Relaxed surfaces of YSi2 (I41/amd)

Miller indices refer to the conventional cell with roughly a = 4.0 Å, c = 14.6 Å. A slab's termination, or an adsorbate's site, needn't be the most stable one. Unless it was free, the lattice is the bulk crystal's, which may come from another functional.

A (112) slab (12 Si and 6 Y atoms), relaxed in RPBE:
18
Lattice="5.6025 0 0 0 8.0607 0 0 0 21.4033" pbc="T T F"
Si 3.456 0.656 7.498
Si 4.948 4.686 7.498
Y 0.68 1.726 8.188
Y 2.121 5.757 8.188
Si 3.466 2.93 8.328
Si 4.938 6.96 8.328
Si 2.127 3.442 10.286
Si 0.675 7.473 10.286
Y 3.494 0.555 10.702
Y 4.91 4.585 10.702
Si 0.675 1.698 11.117
Si 2.127 5.728 11.117
Si 4.938 2.21 13.076
Si 3.466 6.24 13.076
Y 2.121 3.414 13.216
Y 0.68 7.444 13.216
Si 3.456 0.454 13.905
Si 4.948 4.485 13.905

A (112) slab with H added as an adsorbate (1 H, 12 Si and 6 Y atoms), relaxed in RPBE with the first 10 atoms held:
19
Lattice="5.6025 0 0 0 8.0607 0 0 0 21.4033" pbc="T T F"
Si 3.456 0.656 6.248
Si 4.948 4.686 6.248
Y 0.68 1.726 6.938
Y 2.121 5.757 6.938
Si 3.466 2.93 7.078
Si 4.938 6.96 7.078
Si 2.127 3.442 9.036
Si 0.675 7.473 9.036
Y 3.494 0.555 9.452
Y 4.91 4.585 9.452
Si 0.683 1.711 9.854
Si 2.114 5.725 9.874
Si 4.999 2.219 11.788
Si 3.489 6.377 11.763
Y 2.164 3.431 11.954
Y 0.692 7.457 11.965
Si 5.025 4.603 12.597
Si 3.47 0.567 12.661
H 3.953 4.102 13.616
